Relaxed structures: P63/m Ti3Se4(10-10) on Fm-3m Mg2Si(110)

3 cells of Ti3Se4(10-10) on 4 of Mg2Si(110), with [0001] along [1-1-1]; the film is strained by +4.7% and +2.3% in the plane and −2.5% along its normal. The learned potential PET-MAD placed the film on the substrate, for up to three pairs of terminations. DFT then relaxed up to 6 Å on each side of the interface, with the rest of the substrate held and the rest of the film rigid, and the same atoms of each slab alone.

The interface (80 Mg, 48 Se, 40 Si and 36 Ti atoms), relaxed in r2SCAN+rVV10:
204
Lattice="8.9404 6.3218 0 -8.9404 6.3218 0 0 0 50.4" pbc="T T F"
Si -2.237 3.16 6.621
Si 2.233 3.16 6.621
Si -2.237 9.482 6.621
Si 2.233 9.482 6.621
Mg -0.001 1.705 6.736
Mg -4.471 4.61 6.741
Mg -0.001 4.61 6.741
Mg 4.47 4.61 6.741
Mg -4.471 8.026 6.736
Mg -0.001 8.026 6.736
Mg 4.47 8.026 6.736
Mg -0.001 10.932 6.741
Si 0.001 0.001 8.837
Si -4.469 6.322 8.837
Si 0.001 6.322 8.837
Si 4.471 6.322 8.837
Mg -2.234 1.607 8.858
Mg 2.236 1.607 8.858
Mg -2.233 4.716 8.859
Mg 2.237 4.716 8.859
Mg -2.234 7.928 8.858
Mg 2.236 7.929 8.858
Mg -2.233 11.038 8.859
Mg 2.237 11.038 8.859
Mg 0 1.58 11.111
Si -2.235 3.161 11.111
Si 2.235 3.161 11.111
Mg -4.47 4.741 11.111
Mg 0 4.741 11.111
Mg 4.47 4.741 11.111
Mg -4.47 7.902 11.111
Mg 0 7.902 11.111
Mg 4.47 7.902 11.111
Si -2.235 9.483 11.111
Si 2.235 9.483 11.111
Mg 0 11.063 11.111
Si 0 0 13.346
Mg -2.235 1.58 13.346
Mg 2.235 1.58 13.346
Mg -6.705 4.741 13.346
Mg -2.235 4.741 13.346
Mg 2.235 4.741 13.346
Mg 6.705 4.741 13.346
Si -4.47 6.322 13.346
Si 0 6.322 13.346
Si 4.47 6.322 13.346
Mg -2.235 7.902 13.346
Mg 2.235 7.902 13.346
Mg 0 1.58 15.581
Si -2.235 3.161 15.581
Si 2.235 3.161 15.581
Mg -4.47 4.741 15.581
Mg 0 4.741 15.581
Mg 4.47 4.741 15.581
Mg -4.47 7.902 15.581
Mg 0 7.902 15.581
Mg 4.47 7.902 15.581
Si -2.235 9.483 15.581
Si 2.235 9.483 15.581
Mg 0 11.063 15.581
Si 0 0 17.816
Mg -2.235 1.58 17.816
Mg 2.235 1.58 17.816
Mg -6.705 4.741 17.816
Mg -2.235 4.741 17.816
Mg 2.235 4.741 17.816
Mg 6.705 4.741 17.816
Si -4.47 6.322 17.816
Si 0 6.322 17.816
Si 4.47 6.322 17.816
Mg -2.235 7.902 17.816
Mg 2.235 7.902 17.816
Mg 0 1.58 20.051
Si -2.235 3.161 20.051
Si 2.235 3.161 20.051
Mg -4.47 4.741 20.051
Mg 0 4.741 20.051
Mg 4.47 4.741 20.051
Mg -4.47 7.902 20.051
Mg 0 7.902 20.051
Mg 4.47 7.902 20.051
Si -2.235 9.483 20.051
Si 2.235 9.483 20.051
Mg 0 11.063 20.051
Mg 2.202 4.772 22.232
Si -0.023 6.317 22.24
Si 4.448 6.334 22.242
Mg -2.261 4.729 22.294
Si -4.469 6.301 22.301
Si 8.922 6.319 22.291
Mg -6.715 7.869 22.268
Mg -2.233 7.91 22.264
Mg 2.234 7.901 22.295
Mg 6.655 7.894 22.313
Mg -2.229 11.056 22.271
Mg 2.222 11.058 22.334
Si 2.179 3.18 24.418
Mg 4.442 4.804 24.435
Mg -0.082 1.547 24.484
Mg -0.083 4.694 24.468
Mg 0.008 7.808 24.507
Mg -4.407 7.983 24.504
Si -2.218 9.489 24.453
Mg -4.481 4.807 24.582
Mg 4.382 7.86 24.586
Si 2.227 9.457 24.632
Mg -0.023 11.024 24.598
Si -2.307 3.101 24.724
Mg -6.769 7.829 26.349
Mg 2.195 4.784 26.593
Si -0.018 6.145 26.627
Mg 6.656 7.491 26.739
Mg 6.12 4.399 26.798
Si 4.324 6.294 26.768
Mg 2.405 10.922 26.793
Mg -2.318 4.963 26.897
Si -4.559 6.628 26.865
Mg -1.81 8.018 26.892
Si 0.125 12.486 26.931
Mg 2.037 7.734 27.046
Ti -6.787 6.46 28.836
Ti -3.951 8.333 28.788
Ti -0.753 10.783 28.828
Se 0.594 8.757 29.247
Se -5.491 4.349 29.345
Se -2.431 6.516 29.502
Se -2.91 10.349 30.083
Se -5.995 8.349 30.192
Se 0.069 12.583 30.291
Ti -4.625 6.24 30.904
Ti -1.432 8.41 30.893
Ti 1.474 10.541 30.965
Se -3.222 4.429 32.343
Se -0.191 6.553 32.328
Se 2.745 8.656 32.348
Se -3.467 7.98 32.596
Se -0.498 10.087 32.638
Se 0.31 2.637 32.711
Se 3.303 4.736 32.696
Se -6.464 5.891 32.67
Se 6.267 6.822 32.693
Ti 2.852 2.203 32.815
Ti 5.838 4.274 32.792
Ti 8.808 6.412 32.838
Ti -1.149 4.707 33.849
Ti 1.839 6.803 33.874
Ti 4.804 8.896 33.866
Ti -4.272 5.98 34.104
Ti -1.317 8.051 34.104
Ti 1.681 10.182 34.13
Ti 0.669 2.11 35.175
Ti 3.649 4.217 35.175
Ti 6.629 6.324 35.175
Se -1.944 2.665 35.318
Se 1.037 4.773 35.318
Se 4.017 6.88 35.318
Se -5.729 7.998 35.263
Se -2.748 10.105 35.263
Se 0.232 12.212 35.263
Se -5.226 4.132 35.633
Se -2.246 6.239 35.633
Se 0.734 8.346 35.633
Ti -0.916 4.37 36.998
Ti 2.064 6.477 36.998
Ti 5.044 8.585 36.998
Se 0.498 2.365 37.773
Se 3.478 4.472 37.773
Se 6.458 6.579 37.773
Se -2.956 4.095 38.52
Se 0.024 6.202 38.52
Se 3.004 8.31 38.52
Ti -1.539 2.092 39.297
Ti 1.441 4.199 39.297
Ti 4.421 6.306 39.297
Se -0.244 0.257 40.774
Se 2.736 2.364 40.774
Se 5.716 4.472 40.774
Se -5.739 4.866 40.829
Se -2.758 6.973 40.829
Se 0.222 9.081 40.829
Se -0.563 3.871 40.957
Se 2.417 5.979 40.957
Se 5.397 8.086 40.957
Ti -3.176 4.406 41.066
Ti -0.196 6.513 41.066
Ti 2.784 8.621 41.066
Ti -7.133 6.838 42.323
Ti -4.152 8.946 42.323
Ti -1.172 11.053 42.323
Ti -1.378 1.859 42.421
Ti 1.602 3.967 42.421
Ti 4.582 6.074 42.421
Ti -5.398 4.389 43.199
Ti -2.418 6.497 43.199
Ti 0.562 8.604 43.199
Se -2.866 3.966 43.574
Se 0.114 6.074 43.574
Se 3.094 8.181 43.574
Se -4.937 6.897 43.814
Se -1.957 9.004 43.814
Se 1.023 11.111 43.814
Se 0.664 2.132 43.917
Se 3.644 4.239 43.917
Se 6.624 6.346 43.917

The strained slab of P63/m Ti3Se4(10-10) alone (48 Se and 36 Ti atoms), relaxed in r2SCAN+rVV10:
84
Lattice="8.9404 6.3218 0 -8.9404 6.3218 0 0 0 28" pbc="T T F"
Ti -6.483 6.411 6.466
Ti -4.053 8.126 6.467
Se -5.386 4.319 6.853
Se -2.447 6.394 6.856
Se 0.27 8.921 6.95
Se -8.706 6.475 7.625
Se -3.372 10.24 7.63
Se -6.043 8.366 7.842
Ti -1.022 10.75 7.818
Ti -4.576 6.286 8.444
Ti -1.768 8.205 8.474
Ti 1.621 10.599 8.473
Se -3.258 4.427 9.937
Se -0.283 6.519 9.891
Se 2.719 8.648 9.893
Se -6.494 5.9 10.225
Se 6.22 6.822 10.243
Se -3.571 7.966 10.226
Se -0.564 10.096 10.167
Se 0.248 2.646 10.281
Ti 5.752 4.277 10.329
Se 3.213 4.745 10.281
Ti 8.774 6.417 10.329
Ti 2.776 2.215 10.391
Ti -1.201 4.691 11.432
Ti 1.767 6.811 11.417
Ti 4.753 8.891 11.432
Ti -4.347 5.957 11.704
Ti -1.366 8.055 11.669
Ti 1.623 10.175 11.668
Ti 0.614 2.097 12.73
Ti 3.594 4.204 12.73
Ti 6.575 6.312 12.73
Se -5.783 7.985 12.819
Se -2.803 10.093 12.819
Se 0.177 12.2 12.819
Se -1.998 2.653 12.873
Se 0.982 4.76 12.873
Se 3.962 6.868 12.873
Se -5.281 4.119 13.188
Se -2.301 6.226 13.188
Se 0.679 8.334 13.188
Ti -0.971 4.358 14.554
Ti 2.009 6.465 14.554
Ti 4.989 8.572 14.554
Se 0.444 2.352 15.329
Se 3.424 4.459 15.329
Se 6.404 6.567 15.329
Se -3.011 4.083 16.076
Se -0.031 6.19 16.076
Se 2.95 8.297 16.076
Ti -1.593 2.079 16.853
Ti 1.387 4.187 16.853
Ti 4.367 6.294 16.853
Se -0.298 0.245 18.33
Se 2.682 2.352 18.33
Se 5.662 4.459 18.33
Se -5.793 4.854 18.385
Se -2.813 6.961 18.385
Se 0.167 9.068 18.385
Se -0.617 3.859 18.512
Se 2.363 5.966 18.512
Se 5.343 8.073 18.512
Ti -3.23 4.394 18.622
Ti -0.25 6.501 18.622
Ti 2.73 8.608 18.622
Ti -7.187 6.826 19.879
Ti -4.207 8.933 19.879
Ti -1.227 11.04 19.879
Ti -1.432 1.847 19.977
Ti 1.548 3.954 19.977
Ti 4.528 6.061 19.977
Ti -5.453 4.377 20.755
Ti -2.473 6.484 20.755
Ti 0.508 8.591 20.755
Se -2.92 3.954 21.129
Se 0.06 6.061 21.129
Se 3.04 8.168 21.129
Se -4.991 6.884 21.37
Se -2.011 8.991 21.37
Se 0.969 11.099 21.37
Se 0.609 2.119 21.472
Se 3.589 4.227 21.472
Se 6.569 6.334 21.472

The interface (80 Mg, 48 Se, 40 Si and 36 Ti atoms), relaxed in r2SCAN+rVV10:
204
Lattice="8.9404 6.3218 0 -8.9404 6.3218 0 0 0 50.4" pbc="T T F"
Si -2.237 3.16 6.639
Si 2.233 3.16 6.639
Si -2.237 9.482 6.639
Si 2.233 9.482 6.639
Mg -0.001 1.705 6.754
Mg -4.471 4.61 6.759
Mg -0.001 4.61 6.759
Mg 4.47 4.61 6.759
Mg -4.471 8.026 6.754
Mg -0.001 8.026 6.754
Mg 4.47 8.026 6.754
Mg -0.001 10.932 6.759
Si 0.001 0.001 8.855
Mg -2.234 1.607 8.876
Mg 2.236 1.607 8.876
Mg -2.233 4.716 8.877
Mg 2.237 4.716 8.877
Si -4.469 6.322 8.855
Si 0.001 6.322 8.855
Si 4.471 6.322 8.855
Mg -2.234 7.928 8.876
Mg 2.236 7.929 8.876
Mg -2.233 11.038 8.877
Mg 2.237 11.038 8.877
Mg 0 1.58 11.129
Si -2.235 3.161 11.129
Si 2.235 3.161 11.129
Mg -4.47 4.741 11.129
Mg 0 4.741 11.129
Mg 4.47 4.741 11.129
Mg -4.47 7.902 11.129
Mg 0 7.902 11.129
Mg 4.47 7.902 11.129
Si -2.235 9.483 11.129
Si 2.235 9.483 11.129
Mg 0 11.063 11.129
Si 0 0 13.364
Mg -2.235 1.58 13.364
Mg 2.235 1.58 13.364
Mg -6.705 4.741 13.364
Mg -2.235 4.741 13.364
Mg 2.235 4.741 13.364
Mg 6.705 4.741 13.364
Si -4.47 6.322 13.364
Si 0 6.322 13.364
Si 4.47 6.322 13.364
Mg -2.235 7.902 13.364
Mg 2.235 7.902 13.364
Mg 0 1.58 15.599
Si -2.235 3.161 15.599
Si 2.235 3.161 15.599
Mg -4.47 4.741 15.599
Mg 0 4.741 15.599
Mg 4.47 4.741 15.599
Mg -4.47 7.902 15.599
Mg 0 7.902 15.599
Mg 4.47 7.902 15.599
Si -2.235 9.483 15.599
Si 2.235 9.483 15.599
Mg 0 11.063 15.599
Si 0 0 17.834
Mg -2.235 1.58 17.834
Mg 2.235 1.58 17.834
Mg -6.705 4.741 17.834
Mg -2.235 4.741 17.834
Mg 2.235 4.741 17.834
Mg 6.705 4.741 17.834
Si -4.47 6.322 17.834
Si 0 6.322 17.834
Si 4.47 6.322 17.834
Mg -2.235 7.902 17.834
Mg 2.235 7.902 17.834
Mg 0 1.58 20.069
Si -2.235 3.161 20.069
Si 2.235 3.161 20.069
Mg -4.47 4.741 20.069
Mg 0 4.741 20.069
Mg 4.47 4.741 20.069
Mg -4.47 7.902 20.069
Mg 0 7.902 20.069
Mg 4.47 7.902 20.069
Si -2.235 9.483 20.069
Si 2.235 9.483 20.069
Mg 0 11.063 20.069
Si -8.934 6.318 22.232
Mg 2.242 1.59 22.304
Mg -2.241 4.747 22.306
Mg 2.228 4.733 22.326
Mg 6.697 4.749 22.301
Mg -6.684 4.755 22.28
Si -4.473 6.329 22.296
Si -0.003 6.314 22.279
Si 4.47 6.316 22.329
Mg -2.246 7.889 22.31
Mg 2.232 7.878 22.298
Mg 6.71 7.886 22.295
Mg 0.027 11.049 24.42
Mg 0.026 1.597 24.454
Mg 4.477 4.638 24.546
Mg -4.494 4.722 24.527
Mg -0.026 4.791 24.539
Mg -0.013 7.944 24.496
Mg 4.485 7.94 24.507
Si -2.242 9.473 24.547
Si 2.254 9.463 24.531
Si -2.232 3.152 24.558
Si 2.217 3.172 24.582
Mg -4.506 7.855 24.575
Si -8.893 6.304 26.483
Mg -2.195 4.849 26.642
Si -4.487 6.213 26.745
Si 4.501 6.223 26.684
Si -0.093 6.504 26.678
Mg -2.35 7.84 26.695
Mg 6.763 7.784 26.676
Mg 2.251 7.879 26.748
Mg -2.049 11.09 26.724
Mg 2.092 4.864 26.762
Mg -6.741 7.838 26.84
Mg 2.169 11.086 26.788
Se 2.01 3.362 28.951
Se -1.081 1.361 29.134
Se 4.899 5.636 29.08
Se 4.545 9.168 29.089
Se -1.377 4.848 29.186
Se 1.767 7.039 29.266
Se -0.479 10.023 29.299
Ti -3.946 5.424 29.393
Ti -0.806 7.422 29.443
Se -3.4 8.011 29.355
Se -6.549 5.809 29.454
Ti 2.04 9.552 29.722
Ti 4.067 3.679 30.534
Ti 1.004 1.554 30.577
Ti 6.976 5.796 30.584
Ti 0.801 4.982 30.687
Ti -2.256 2.955 30.768
Ti 3.863 7.227 30.807
Ti -3.091 7.5 31.817
Ti -0.173 9.569 31.828
Se -3.619 4.985 31.91
Ti -6.154 5.369 31.886
Se -0.575 6.999 31.933
Se -5.739 8.014 31.986
Se -2.756 10.107 32.001
Se 0.192 12.207 32.013
Se 2.399 9.14 32.125
Se -0.121 3.192 32.235
Se 2.876 5.27 32.2
Se 5.864 7.416 32.312
Ti 1.205 1.331 33.664
Ti 4.185 3.438 33.664
Ti 7.166 5.546 33.664
Se -6.321 5.648 34.438
Se -3.341 7.755 34.438
Se -0.361 9.862 34.438
Se -0.835 1.056 35.186
Se 2.145 3.164 35.186
Se 5.126 5.271 35.186
Ti -5.377 7.482 35.963
Ti -2.397 9.589 35.963
Ti 0.583 11.697 35.963
Se -4.05 5.615 37.334
Se -1.07 7.722 37.334
Se 1.91 9.829 37.334
Se -7.33 7.082 37.643
Se -4.35 9.189 37.643
Se -1.369 11.296 37.643
Se -0.565 3.851 37.703
Se 2.415 5.958 37.703
Se 5.395 8.066 37.703
Ti -1.001 1.315 37.791
Ti 1.979 3.423 37.791
Ti 4.959 5.53 37.791
Ti -5 3.81 38.874
Ti -2.02 5.917 38.874
Ti 0.96 8.024 38.874
Ti -5.131 7.141 39.092
Ti -2.151 9.248 39.092
Ti 0.829 11.355 39.092
Ti -0.188 3.325 40.147
Ti 2.792 5.433 40.147
Ti 5.772 7.54 40.147
Se -0.627 0.779 40.25
Se 2.353 2.886 40.25
Se -2.802 3.856 40.307
Se 5.333 4.993 40.25
Se 0.178 5.963 40.307
Se 3.159 8.071 40.307
Se -6.075 5.316 40.618
Se -3.095 7.423 40.618
Se -0.115 9.531 40.618
Ti -4.764 3.466 42.041
Ti -1.784 5.573 42.041
Ti 1.196 7.68 42.041
Se -0.319 3.495 42.807
Se 2.661 5.602 42.807
Se 5.641 7.709 42.807
Se -3.898 5.403 43.576
Se -0.918 7.51 43.576
Se 2.062 9.617 43.576
Ti -2.551 3.491 43.852
Ti 0.429 5.598 43.852
Ti 3.409 7.706 43.852

The strained slab of P63/m Ti3Se4(10-10) alone (48 Se and 36 Ti atoms), relaxed in r2SCAN+rVV10:
84
Lattice="8.9404 6.3218 0 -8.9404 6.3218 0 0 0 28" pbc="T T F"
Se -1.001 1.284 6.615
Se 1.98 3.39 6.615
Se 4.96 5.498 6.615
Se -1.347 4.935 6.674
Se 1.633 7.042 6.674
Se 4.613 9.15 6.674
Se -6.406 5.766 6.934
Se -3.426 7.874 6.934
Se -0.446 9.981 6.935
Ti -3.859 5.325 7.256
Ti -0.878 7.432 7.256
Ti 2.101 9.539 7.256
Ti 1.06 1.527 8.086
Ti 4.041 3.634 8.086
Ti 7.02 5.742 8.086
Ti -2.164 2.92 8.213
Ti 0.817 5.027 8.212
Ti 3.797 7.135 8.213
Ti -6.082 5.305 9.431
Ti -3.101 7.413 9.431
Ti -0.121 9.519 9.431
Se -3.522 4.845 9.646
Se -0.542 6.952 9.647
Se -5.716 7.951 9.555
Se 2.438 9.059 9.647
Se -2.736 10.058 9.555
Se 0.244 12.165 9.555
Se -0.087 3.15 9.737
Se 2.893 5.257 9.737
Se 5.873 7.365 9.738
Ti 1.215 1.308 11.213
Ti 4.195 3.415 11.213
Ti 7.175 5.522 11.213
Se -6.311 5.624 11.987
Se -3.331 7.731 11.987
Se -0.351 9.839 11.987
Se -0.825 1.033 12.735
Se 2.155 3.14 12.735
Se 5.135 5.247 12.735
Ti -5.368 7.459 13.512
Ti -2.388 9.566 13.512
Ti 0.592 11.673 13.512
Se -4.04 5.591 14.883
Se -1.06 7.699 14.883
Se 1.92 9.806 14.883
Se -7.32 7.058 15.192
Se -4.34 9.166 15.192
Se -1.36 11.273 15.192
Ti -0.991 1.292 15.34
Ti 1.989 3.399 15.34
Se -0.555 3.827 15.252
Ti 4.969 5.507 15.34
Se 2.425 5.935 15.252
Se 5.405 8.042 15.252
Ti -4.99 3.786 16.423
Ti -2.01 5.894 16.423
Ti 0.97 8.001 16.423
Ti -5.122 7.117 16.641
Ti -2.142 9.225 16.641
Ti 0.838 11.332 16.641
Ti -0.178 3.302 17.696
Ti 2.802 5.409 17.696
Ti 5.782 7.516 17.696
Se -0.617 0.755 17.799
Se 2.363 2.862 17.799
Se 5.343 4.97 17.799
Se -2.792 3.833 17.856
Se 0.188 5.94 17.856
Se 3.168 8.047 17.856
Se -6.066 5.293 18.167
Se -3.086 7.4 18.167
Se -0.105 9.507 18.167
Ti -4.754 3.442 19.591
Ti -1.774 5.55 19.591
Ti 1.206 7.657 19.591
Se -0.309 3.472 20.356
Se 2.671 5.579 20.356
Se 5.651 7.686 20.356
Se -3.888 5.379 21.126
Se -0.908 7.487 21.126
Se 2.072 9.594 21.126
Ti -2.541 3.468 21.401
Ti 0.439 5.575 21.401
Ti 3.419 7.682 21.401

The interface (80 Mg, 48 Se, 40 Si and 36 Ti atoms), relaxed in r2SCAN+rVV10:
204
Lattice="8.9404 6.3218 0 -8.9404 6.3218 0 0 0 53.76" pbc="T T F"
Si -2.237 3.16 7.215
Si 2.233 3.16 7.215
Si -2.237 9.482 7.215
Si 2.233 9.482 7.215
Mg -0.001 1.705 7.33
Mg -4.471 4.61 7.335
Mg -0.001 4.61 7.335
Mg 4.47 4.61 7.335
Mg -4.471 8.026 7.33
Mg -0.001 8.026 7.33
Mg 4.47 8.026 7.33
Mg -0.001 10.932 7.335
Si 0.001 0.001 9.432
Si -4.469 6.322 9.432
Si 0.001 6.322 9.432
Si 4.471 6.322 9.432
Mg -2.234 1.607 9.453
Mg 2.236 1.607 9.453
Mg -2.233 4.716 9.454
Mg 2.237 4.716 9.454
Mg -2.234 7.928 9.453
Mg 2.236 7.929 9.453
Mg -2.233 11.038 9.454
Mg 2.237 11.038 9.454
Mg 0 1.58 11.706
Si -2.235 3.161 11.706
Si 2.235 3.161 11.706
Mg -4.47 4.741 11.706
Mg 0 4.741 11.706
Mg 4.47 4.741 11.706
Mg -4.47 7.902 11.706
Mg 0 7.902 11.706
Mg 4.47 7.902 11.706
Si -2.235 9.483 11.706
Si 2.235 9.483 11.706
Mg 0 11.063 11.706
Si 0 0 13.941
Mg -2.235 1.58 13.941
Mg 2.235 1.58 13.941
Mg -6.705 4.741 13.941
Mg -2.235 4.741 13.941
Mg 2.235 4.741 13.941
Mg 6.705 4.741 13.941
Si -4.47 6.322 13.941
Si 0 6.322 13.941
Si 4.47 6.322 13.941
Mg -2.235 7.902 13.941
Mg 2.235 7.902 13.941
Mg 0 1.58 16.176
Si -2.235 3.161 16.176
Si 2.235 3.161 16.176
Mg -4.47 4.741 16.176
Mg 0 4.741 16.176
Mg 4.47 4.741 16.176
Mg -4.47 7.902 16.176
Mg 0 7.902 16.176
Mg 4.47 7.902 16.176
Si -2.235 9.483 16.176
Si 2.235 9.483 16.176
Mg 0 11.063 16.176
Si 0 0 18.411
Mg -2.235 1.58 18.411
Mg 2.235 1.58 18.411
Mg -6.705 4.741 18.411
Mg -2.235 4.741 18.411
Mg 2.235 4.741 18.411
Mg 6.705 4.741 18.411
Si -4.47 6.322 18.411
Si 0 6.322 18.411
Si 4.47 6.322 18.411
Mg -2.235 7.902 18.411
Mg 2.235 7.902 18.411
Mg 0 1.58 20.646
Si -2.235 3.161 20.646
Si 2.235 3.161 20.646
Mg -4.47 4.741 20.646
Mg 0 4.741 20.646
Mg 4.47 4.741 20.646
Mg -4.47 7.902 20.646
Mg 0 7.902 20.646
Mg 4.47 7.902 20.646
Si -2.235 9.483 20.646
Si 2.235 9.483 20.646
Mg 0 11.063 20.646
Si 4.481 6.312 22.844
Si -0.005 0.007 22.856
Mg -2.235 1.591 22.877
Mg 2.212 1.576 22.886
Mg -6.713 4.749 22.871
Mg -2.254 4.746 22.896
Mg 2.233 4.761 22.892
Si -4.485 6.341 22.857
Si -0.002 6.337 22.916
Mg -2.249 7.892 22.893
Mg 2.264 7.912 22.886
Mg -2.214 11.074 22.881
Mg -0.061 1.55 25.143
Si -2.261 3.174 25.125
Mg -0.034 4.715 25.139
Mg -4.515 4.796 25.123
Mg 4.5 4.768 25.097
Mg -4.496 7.899 25.131
Mg 4.509 7.878 25.107
Mg 0.058 8.021 25.066
Si 2.262 9.517 25.114
Si 2.205 3.176 25.159
Si -2.211 9.472 25.176
Mg 0.046 11.133 25.154
Mg 2.379 4.823 27.237
Mg -6.771 7.76 27.247
Mg 2.342 7.861 27.239
Mg -2.397 4.855 27.26
Mg 6.72 4.902 27.266
Si 4.502 6.306 27.318
Si -0.097 6.426 27.341
Mg -2.376 7.852 27.333
Si 8.922 6.328 27.38
Si -4.543 6.386 27.364
Mg 6.714 7.855 27.398
Mg -6.737 4.799 27.452
Se -2.393 3.291 29.315
Se 0.819 5.347 29.309
Se 2.362 9.315 29.368
Ti -1.228 4.929 30.846
Ti 1.666 7.324 30.856
Ti 4.515 9.338 30.852
Se 0.004 3.211 32.104
Se 2.951 5.458 32.065
Se 5.836 7.494 32.064
Se -0.422 6.948 32.241
Se -3.39 4.852 32.27
Se -5.499 7.82 32.335
Se -2.493 9.931 32.322
Se 0.458 12.034 32.328
Se 2.615 9.001 32.502
Ti -5.975 5.262 32.595
Ti -2.99 7.43 32.618
Ti 0.07 9.521 32.603
Ti -1.025 1.38 33.575
Ti 2.069 3.566 33.579
Ti 5.007 5.613 33.591
Ti -1.169 4.849 33.77
Ti 4.834 9.086 33.85
Ti 1.797 6.94 33.855
Ti -5.099 7.327 34.831
Ti -2.167 9.387 34.827
Ti 0.837 11.508 34.826
Se 1.209 1.505 34.989
Se 4.204 3.603 35.01
Se -5.549 4.78 35.036
Se 7.181 5.694 35.011
Se -2.569 6.839 35.027
Se 0.379 8.953 35.04
Se -2.072 2.975 35.314
Se 0.908 5.083 35.314
Se 3.889 7.19 35.314
Ti -0.742 1.107 36.68
Ti 2.239 3.214 36.68
Ti 5.219 5.321 36.68
Se -5.288 7.53 37.455
Se -2.308 9.638 37.455
Se 0.673 11.745 37.455
Se 0.199 2.939 38.202
Se 3.179 5.046 38.202
Se 6.159 7.154 38.202
Ti -7.324 7.257 38.979
Ti -4.344 9.365 38.979
Ti -1.364 11.472 38.979
Se -5.997 5.39 40.35
Se -3.017 7.497 40.35
Se -0.037 9.605 40.35
Se -0.336 0.535 40.66
Se 2.644 2.643 40.66
Se -2.512 3.626 40.719
Se 5.624 4.75 40.66
Se 0.468 5.734 40.719
Se 3.448 7.841 40.719
Ti 0.039 3.173 40.845
Ti 3.019 5.28 40.845
Ti 5.999 7.388 40.845
Ti -3.952 5.659 41.893
Ti -0.972 7.767 41.893
Ti 2.008 9.874 41.893
Ti -7.089 6.928 42.08
Ti -4.109 9.035 42.08
Ti -1.129 11.143 42.08
Ti -2.092 3.039 43.038
Ti 0.888 5.146 43.038
Ti 3.868 7.253 43.038
Se 0.42 2.641 43.349
Se 3.4 4.748 43.349
Se 6.38 6.856 43.349
Se -4.684 3.538 43.446
Se -1.704 5.645 43.446
Se 1.276 7.753 43.446
Se -5.072 7.236 43.624
Se -2.092 9.343 43.624
Se 0.888 11.45 43.624
Ti -3.877 5.553 45.007
Ti -0.897 7.661 45.007
Ti 2.083 9.768 45.007
Se -5.494 4.682 46.603
Se -2.514 6.789 46.603
Se 0.466 8.896 46.603

The strained slab of P63/m Ti3Se4(10-10) alone (48 Se and 36 Ti atoms), relaxed in r2SCAN+rVV10:
84
Lattice="8.9404 6.3218 0 -8.9404 6.3218 0 0 0 30.72" pbc="T T F"
Se -2.559 3.707 6.658
Se 0.418 5.819 6.658
Se 3.396 7.93 6.657
Ti -1.242 5.006 8.228
Ti 1.738 7.114 8.228
Ti 4.719 9.221 8.228
Se -0.034 3.293 9.559
Se 2.946 5.401 9.559
Se 5.926 7.508 9.559
Se -3.397 4.888 9.799
Se -0.417 6.995 9.8
Se 2.563 9.102 9.8
Se -5.51 7.876 9.855
Se -2.53 9.984 9.855
Se 0.45 12.091 9.855
Ti -5.975 5.365 10.18
Ti -2.993 7.474 10.179
Ti -0.014 9.579 10.18
Ti -0.971 1.458 11.086
Ti 2.01 3.565 11.086
Ti 4.99 5.672 11.086
Ti -1.154 4.876 11.285
Ti 1.826 6.983 11.285
Ti 4.806 9.091 11.285
Ti -5.122 7.328 12.336
Ti -2.141 9.434 12.336
Ti 0.84 11.543 12.336
Se 1.204 1.545 12.51
Se 4.185 3.652 12.51
Se 7.165 5.76 12.51
Se -5.553 4.773 12.57
Se -2.573 6.88 12.569
Se 0.407 8.988 12.57
Se -2.097 3.044 12.806
Se 0.883 5.151 12.806
Se 3.863 7.258 12.806
Ti -0.767 1.175 14.172
Ti 2.213 3.282 14.172
Ti 5.193 5.39 14.172
Se -5.313 7.599 14.947
Se -2.333 9.706 14.947
Se 0.647 11.813 14.947
Se 0.173 3.008 15.694
Se 3.153 5.115 15.694
Se 6.133 7.222 15.694
Ti -7.35 7.326 16.471
Ti -4.37 9.433 16.471
Ti -1.39 11.54 16.471
Se -6.023 5.459 17.843
Se -3.042 7.566 17.843
Se -0.062 9.673 17.843
Se -0.362 0.604 18.151
Se 2.618 2.711 18.151
Se -2.537 3.695 18.212
Se 5.598 4.819 18.151
Se 0.443 5.802 18.212
Se 3.423 7.909 18.212
Ti 0.013 3.242 18.337
Ti 2.993 5.349 18.337
Ti 5.974 7.456 18.337
Ti -3.978 5.728 19.385
Ti -0.998 7.835 19.385
Ti 1.982 9.942 19.385
Ti -7.114 6.997 19.572
Ti -4.134 9.104 19.572
Ti -1.154 11.211 19.572
Ti -2.118 3.107 20.53
Ti 0.863 5.214 20.53
Ti 3.843 7.322 20.53
Se 0.394 2.71 20.842
Se 3.374 4.817 20.842
Se 6.354 6.924 20.842
Se -4.71 3.606 20.939
Se -1.73 5.714 20.939
Se 1.25 7.821 20.939
Se -5.097 7.304 21.116
Se -2.117 9.411 21.116
Se 0.863 11.519 21.116
Ti -3.902 5.622 22.499
Ti -0.922 7.729 22.499
Ti 2.058 9.836 22.499
Se -5.519 4.75 24.096
Se -2.539 6.858 24.096
Se 0.441 8.965 24.096
